Relaxed point defects in Zn2HfO4 (C2/m)

Each is one defect in a periodic cell, named by the atoms that it adds and removes. Nearby atoms may have rearranged, and its site needn't be the most stable one. Unless it was free, the lattice is the bulk crystal's, which may come from another functional.

One interstitial Fe atom (FeHf9O36Zn18, charge -2, atomic moments summing to 2 μB), loosely relaxed in r2SCAN:
64
Lattice="0 9.7439 0 7.0493 4.8719 -5.0093 -9.5037 0 -4.9152" pbc="T T T"
O -1.421 11.373 -8.151
O -1.588 4.876 -8.111
Zn 0.536 5.26 -7.981
Zn -4.74 3.238 -7.915
Zn -4.913 6.475 -7.874
O -2.123 8.189 -7.949
Zn -4.757 9.643 -7.937
Zn 0.626 11.352 -7.902
Zn 0.599 7.903 -7.536
Zn -1.683 6.538 -7.02
Zn -1.592 9.774 -6.969
O -4.368 11.297 -7.003
Zn -1.466 13.021 -6.978
O 0.546 13.079 -6.882
O -4.882 4.845 -6.79
O -4.994 8.106 -6.732
O 0.422 9.719 -6.716
O 0.087 6.364 -6.18
O 2.624 4.965 -5.688
O 2.563 8.048 -5.69
O 2.64 11.321 -5.726
O -8.397 4.84 -5.608
O -8.38 8.159 -5.621
O -2.648 3.257 -5.498
O -2.852 6.488 -5.521
O -8.415 1.63 -5.436
O -2.717 9.661 -5.433
Hf 1.569 13.004 -5.076
Hf 6.968 4.884 -5.037
Hf 6.943 8.136 -4.988
Hf 1.543 9.744 -4.955
Hf -3.937 11.318 -5.029
Hf -3.898 4.829 -4.948
Hf -3.984 8.094 -4.889
Fe -6.77 2.389 -4.835
Hf 1.499 6.451 -4.789
O 5.774 9.816 -4.601
O -5.083 3.236 -4.546
O 5.719 6.455 -4.476
O 5.88 12.967 -4.517
O -5.072 9.707 -4.265
O 0.447 11.387 -4.31
O -5.106 6.435 -4.247
O 0.539 4.71 -4.082
O 0.518 8.189 -4.1
O 2.815 3.249 -3.431
O -2.973 1.635 -3.163
O 2.702 9.757 -3.218
O -2.969 4.821 -3.081
O -2.978 8.099 -3.059
Zn -0.952 1.634 -3.043
O 2.559 6.425 -3.001
Zn -0.927 4.805 -2.918
Zn -0.958 8.149 -2.948
Zn 2.715 11.42 -2.177
Zn -3.1 3.187 -1.963
Zn 2.527 4.632 -1.985
Zn -3.019 6.453 -1.979
Zn 2.477 8.157 -2.019
Zn -3.111 9.781 -2.028
O -0.989 6.489 -1.895
O -1.053 9.788 -1.869
O -1.083 3.182 -1.824
Hf 0.025 6.497 -0.062

One interstitial Fe atom (FeHf9O36Zn18, charge -4, atomic moments summing to 2 μB), loosely relaxed in r2SCAN:
64
Lattice="0 9.7439 0 7.0493 4.8719 -5.0093 -9.5037 0 -4.9152" pbc="T T T"
Zn 0.593 5.054 -8.16
O -1.391 11.392 -8.172
O -2.179 4.781 -7.954
Zn -4.817 3.22 -7.864
O -2.028 8.126 -7.878
Zn -4.801 9.703 -7.854
Zn 0.678 11.403 -7.93
Zn -5.148 6.645 -7.757
Zn 0.376 7.954 -7.847
Zn -1.622 6.382 -7.023
Zn -1.585 9.819 -7.015
O -4.166 11.354 -6.987
Zn -1.571 12.984 -6.96
O 0.458 9.678 -6.91
O 0.426 13.079 -6.89
O -4.985 4.864 -6.748
O -4.953 8.209 -6.563
O 0.283 6.397 -6.531
O 2.537 11.395 -5.961
O 2.588 8.008 -5.778
O 2.651 4.894 -5.748
O -8.524 8.276 -5.551
Zn -6.798 9.323 -5.598
O -8.361 4.814 -5.513
O -2.733 6.347 -5.463
O -2.669 3.244 -5.4
O -2.616 9.658 -5.45
O -8.642 1.618 -5.268
Hf 1.57 9.71 -5.087
Hf 1.553 13.01 -5.133
Hf -3.918 11.262 -4.98
Fe -6.681 1.989 -4.924
Hf -3.939 4.779 -4.939
Hf 6.675 4.934 -4.932
Hf 1.537 6.466 -4.896
Hf -3.747 8.016 -4.881
Hf 6.903 8.163 -4.913
O 5.664 12.882 -4.605
O -5.161 3.162 -4.547
O 5.812 9.848 -4.511
O 5.498 6.598 -4.424
O 0.457 11.341 -4.365
O 0.412 4.748 -4.317
O 0.472 8.179 -4.287
O -5.026 6.451 -4.244
O -4.586 9.553 -3.837
O 2.895 9.835 -3.659
O 2.693 3.235 -3.392
O -2.875 1.693 -3.168
O -2.981 4.793 -3.057
O 2.461 6.312 -3.133
O -2.692 7.955 -3.095
Zn -0.887 1.631 -3.036
Zn -0.94 4.785 -3.029
Zn -0.714 8.147 -2.827
Zn 2.576 11.263 -2.338
Zn -3.187 9.694 -2.235
Zn 2.435 4.691 -2.014
Zn -2.995 3.169 -1.921
Zn -2.915 6.426 -1.942
O -0.863 6.398 -1.911
O -1.094 9.81 -1.87
O -0.98 3.222 -1.835
Hf 0.029 6.551 -0.055

One interstitial Fe atom (FeHf9O36Zn18, charge -3, atomic moments summing to 2.9 μB), loosely relaxed in r2SCAN:
64
Lattice="0 9.7439 0 7.0493 4.8719 -5.0093 -9.5037 0 -4.9152" pbc="T T T"
Hf -2.46 8.129 -9.844
O -1.359 11.389 -8.219
O -1.543 4.912 -8.134
Zn 0.525 5.054 -7.967
Zn -4.669 9.597 -7.881
Zn 0.626 11.343 -7.91
Zn -4.771 3.105 -7.794
Zn -4.888 6.464 -7.828
Zn 0.293 8.202 -7.8
O -2.516 8.253 -7.809
Zn -1.665 6.614 -7.057
Zn -1.773 9.878 -6.976
O -3.897 11.209 -7.044
Zn -1.543 13.001 -7.03
O 0.498 13.044 -6.846
O -4.887 4.809 -6.723
O 0.343 9.786 -6.666
O 0.313 6.476 -6.564
O -5.069 8.077 -6.64
O 2.616 4.925 -5.709
O 2.6 8.082 -5.689
O 2.611 11.328 -5.726
O -8.418 8.159 -5.643
O -2.65 3.292 -5.497
O -2.753 6.489 -5.474
O -2.672 9.641 -5.288
Hf 6.926 4.883 -5.063
Hf 1.532 9.729 -4.973
Hf -3.963 11.335 -5.011
Hf 1.544 12.992 -5.032
Fe -6.737 2.421 -4.925
Hf -3.851 4.833 -4.876
Hf 1.516 6.473 -4.909
Hf -3.938 8.085 -4.878
O 5.75 9.817 -4.647
O 5.829 12.972 -4.459
O 5.733 6.431 -4.439
O 0.465 11.377 -4.255
O -4.943 3.243 -4.208
O 0.447 4.796 -4.23
O -5.064 6.429 -4.208
O 0.454 8.135 -4.21
O -5.05 9.706 -4.169
O 2.752 3.247 -3.38
O 2.725 9.677 -3.281
O -2.933 1.647 -3.153
O 2.575 6.421 -3.099
Zn -0.924 1.637 -2.975
O -2.893 4.849 -3.046
O -3.009 8.057 -3.022
Zn -0.993 8.147 -3.012
Zn -0.842 4.808 -2.848
Zn -3.143 9.776 -2.077
Zn 2.772 11.265 -2.149
Zn 2.55 4.672 -1.982
Zn 2.443 8.122 -2.04
Zn -3.051 3.2 -1.949
Zn -2.991 6.441 -1.913
O -0.977 6.529 -1.905
O -1.093 9.737 -1.878
O -1.044 3.193 -1.773
O 1.075 4.886 -0.767
O 0.97 1.6 -0.732
Hf -0.039 6.502 -0.054

One interstitial Fe atom (FeHf9O36Zn18, charge -1, atomic moments summing to 1.4 μB), loosely relaxed in r2SCAN:
64
Lattice="0 9.7439 0 7.0493 4.8719 -5.0093 -9.5037 0 -4.9152" pbc="T T T"
Hf -2.394 14.589 -9.848
O -1.509 8.109 -8.1
O -1.456 11.361 -8.108
Zn 0.547 7.959 -7.991
Zn -4.854 3.293 -7.889
O -1.902 4.848 -7.878
Zn -4.905 6.526 -7.898
Zn -4.821 9.778 -7.856
Zn 0.585 11.396 -7.938
Zn 0.377 4.921 -7.824
Zn -1.525 9.72 -6.981
Zn -1.627 6.529 -6.919
O 0.502 9.704 -6.892
Zn -1.616 12.922 -6.934
O -4.726 11.416 -6.797
O 0.424 13.012 -6.768
O -4.998 4.898 -6.724
O -4.893 8.132 -6.742
O 0.366 6.51 -6.613
O 2.605 11.424 -5.751
O 2.618 8.067 -5.734
O -8.373 4.859 -5.589
O 2.656 4.909 -5.63
O -8.39 8.057 -5.585
O -8.337 1.677 -5.509
O -2.81 6.524 -5.459
O -2.724 9.756 -5.519
O -2.741 3.316 -5.432
Hf 1.542 9.733 -5.103
Fe -6.642 10.589 -5.054
Hf 1.531 3.285 -5.005
Hf 6.989 8.124 -5.014
Hf -3.871 1.676 -4.937
Hf -3.991 4.906 -4.897
Hf 1.526 6.521 -4.905
Hf -3.924 8.145 -4.9
O 5.839 6.498 -4.42
O 5.883 9.741 -4.4
O 5.854 12.966 -4.437
O 0.417 4.863 -4.262
O 0.419 8.188 -4.288
O -5.091 9.786 -4.329
O -5.065 3.269 -4.226
O -5.112 6.542 -4.242
O 0.479 11.355 -4.246
O 2.756 9.694 -3.455
O 2.615 3.292 -3.211
O -2.909 1.593 -3.094
O -2.964 4.896 -3.083
O 2.561 6.58 -3.096
O -2.931 8.184 -3.083
Zn -0.934 4.872 -2.954
Zn -0.892 1.598 -2.94
Zn -0.864 8.162 -2.902
Zn 2.336 11.308 -2.369
Zn -3.069 3.238 -2.023
Zn 2.455 4.905 -2.023
Zn -3.044 6.538 -2
Zn 2.527 8.32 -1.959
Zn -2.999 9.762 -1.886
O -1.023 3.241 -1.84
O -1.021 6.499 -1.844
O -0.981 9.761 -1.762
Hf -0.021 6.486 -0.019

One interstitial Fe atom (FeHf9O36Zn18, charge +1, atomic moments summing to 3 μB), loosely relaxed in r2SCAN:
64
Lattice="0 9.7439 0 7.0493 4.8719 -5.0093 -9.5037 0 -4.9152" pbc="T T T"
O -1.452 4.894 -8.097
O -1.46 8.1 -8.089
O -1.432 11.37 -8.102
Zn 0.624 4.921 -7.922
Zn -4.916 6.495 -7.863
Zn 0.621 8.083 -7.909
Zn 0.605 11.371 -7.95
Zn -4.917 3.206 -7.829
Zn -4.916 9.785 -7.824
Zn -1.524 9.73 -7.004
Zn -1.521 13.011 -7.002
Zn -1.543 6.495 -6.927
O 0.521 9.737 -6.825
O 0.522 13.006 -6.829
O -5.007 4.86 -6.729
O 0.479 6.498 -6.724
O -5.006 8.127 -6.729
O -4.891 11.368 -6.675
O 2.647 11.37 -5.661
O -8.36 1.618 -5.591
O -8.383 4.856 -5.55
O 2.667 4.903 -5.625
O -2.861 6.491 -5.573
O 2.665 8.094 -5.627
O -2.729 3.305 -5.547
O -8.382 8.133 -5.55
O -2.726 9.683 -5.544
Fe -6.528 1.675 -5.073
Hf 6.969 4.829 -4.956
Hf 6.97 8.158 -4.952
Hf 1.551 9.706 -5.036
Hf -3.725 11.361 -4.966
Hf 1.552 13.032 -5.042
Hf -3.981 4.872 -4.925
Hf 1.516 6.496 -4.916
Hf -3.985 8.11 -4.923
O -5.111 3.145 -4.33
O 0.387 4.848 -4.31
O -5.119 6.49 -4.279
O 5.879 6.492 -4.346
O 0.388 8.142 -4.307
O -5.105 9.839 -4.334
O 5.888 9.759 -4.313
O 5.887 12.971 -4.316
O 0.498 11.369 -4.172
O 2.597 3.3 -3.22
O 2.597 9.696 -3.216
O -2.924 1.623 -3.079
O -2.981 4.851 -3.102
O 2.545 6.497 -3.109
O -2.981 8.135 -3.101
Zn -0.93 1.623 -2.92
Zn -0.925 4.86 -2.947
Zn -0.926 8.125 -2.946
Zn 1.993 11.37 -2.482
Zn -3.057 3.246 -1.951
Zn 2.448 4.856 -1.991
Zn -3.072 6.492 -1.998
Zn 2.45 8.136 -1.988
Zn -3.058 9.741 -1.953
O -1.017 3.248 -1.79
O -1.032 6.491 -1.815
O -1.018 9.739 -1.792
Hf -0.001 6.495 -0.008

One interstitial Fe atom (FeHf9O36Zn18, charge +3, atomic moments summing to 4.8 μB), loosely relaxed in r2SCAN:
64
Lattice="0 9.7439 0 7.0493 4.8719 -5.0093 -9.5037 0 -4.9152" pbc="T T T"
O -3.495 6.496 -9.072
O -1.464 4.898 -8.144
O -1.464 8.093 -8.144
O -1.435 11.367 -8.129
Zn -4.952 3.246 -7.957
Zn -4.953 9.743 -7.957
Zn 0.608 11.365 -7.966
Zn 0.575 4.922 -7.908
Zn -5.012 6.494 -7.892
Zn 0.575 8.068 -7.908
Fe -2.239 6.496 -7.579
Zn -1.561 9.765 -6.984
Zn -1.559 12.967 -6.983
O -5.017 4.869 -6.791
O -5.017 8.118 -6.79
O 0.458 9.719 -6.836
O -5.084 11.366 -6.82
O 0.459 13.013 -6.837
O 0.524 6.494 -6.733
O -2.902 3.252 -5.657
O 2.731 4.813 -5.668
O -2.733 6.496 -5.732
O 2.731 8.177 -5.666
O -2.905 9.741 -5.658
O 2.597 11.368 -5.715
O -8.409 1.626 -5.608
O -8.382 4.892 -5.602
O -8.382 8.102 -5.601
Zn -0.871 6.498 -5.267
Hf 1.836 6.493 -5.046
Hf 1.485 9.763 -5.035
Hf -4.023 11.37 -5.03
Hf 6.994 11.366 -4.974
Hf 1.485 12.969 -5.035
Hf -4.082 4.801 -4.932
Hf -4.085 8.188 -4.931
O 0.301 5.012 -4.437
O 0.299 7.976 -4.437
O 5.901 9.708 -4.374
O 0.352 11.365 -4.377
O 5.903 13.024 -4.374
O -5.171 3.241 -4.284
O -5.112 6.493 -4.33
O -5.168 9.75 -4.283
O -3.01 1.624 -3.189
O 2.48 3.274 -3.211
O -2.915 4.911 -3.224
O 2.527 6.494 -3.152
O -2.915 8.08 -3.225
O 2.48 9.716 -3.211
Zn -0.999 1.625 -3.067
Zn -0.863 4.875 -2.9
Zn -0.864 8.114 -2.899
Zn -3.105 3.284 -2.128
Zn -3.105 9.707 -2.13
Zn 2.387 11.366 -2.095
Zn 2.45 4.843 -2.02
Zn -3.087 6.495 -2.031
Zn 2.448 8.146 -2.022
O -1.057 3.217 -1.87
O -1.055 9.773 -1.87
O -1.048 6.495 -1.801
Hf 0.005 3.311 -0.155
Hf 0.005 9.681 -0.154
